Relaxed crystal structures

La4Co2O9 (C2), relaxed in r2SCAN+U:
{"group": "C2", "cell": {"a": 12.744, "b": 5.696, "c": 5.416, "beta": 90.22}, "sites": [["La", "4c", 0.1033, 0, 0.7592], ["La", "4c", 0.1037, 0.4871, 0.2399], ["Co", "4c", 0.2483, 0.4942, 0.7383], ["O", "2a", 0, 0.743, 0], ["O", "4c", 0.087, 0.0722, 0.2858], ["O", "4c", 0.0909, 0.4222, 0.718], ["O", "4c", 0.2238, 0.752, 0.493], ["O", "4c", 0.2427, 0.7298, 0.9927]]}

LiLa4CoO8 (C2/m), relaxed in r2SCAN+U:
{"group": "C2/m", "cell": {"a": 13.121, "b": 3.777, "c": 7.599, "beta": 106.79}, "sites": [["Co", "2a", 0, 0, 0], ["Li", "2c", 0, 0, 0.5], ["La", "4i", 0.362, 0, 0.194], ["La", "4i", 0.3685, 0, 0.675], ["O", "2b", 0, 0.5, 0], ["O", "2d", 0, 0.5, 0.5], ["O", "4i", -0.0012, 0, 0.244], ["O", "4i", 0.1613, 0, 0.0776], ["O", "4i", 0.1833, 0, 0.6011]]}

LiCo6O7 (P1), relaxed in r2SCAN+U:
{"group": "P1", "cell": {"a": 5.541, "b": 5.503, "c": 5.554, "alpha": 100.37, "beta": 99.58, "gamma": 99}, "sites": [["Li", "1a", 0, 0, 0], ["Co", "1a", 0.1535, 0.2642, 0.5606], ["Co", "1a", 0.2886, 0.5753, 0.1381], ["Co", "1a", 0.4358, 0.8554, 0.7157], ["Co", "1a", 0.5769, 0.144, 0.2795], ["Co", "1a", 0.7288, 0.4229, 0.8576], ["Co", "1a", 0.8698, 0.7129, 0.4214], ["O", "1a", 0.2576, 0.2585, 0.2617], ["O", "1a", 0.3913, 0.5242, 0.8066], ["O", "1a", 0.5449, 0.8203, 0.391], ["O", "1a", 0.6811, 0.1055, 0.9621], ["O", "1a", 0.8438, 0.3881, 0.5333], ["O", "1a", 0.9703, 0.6824, 0.1029], ["O", "1a", 0.1135, 0.9751, 0.6779]]}
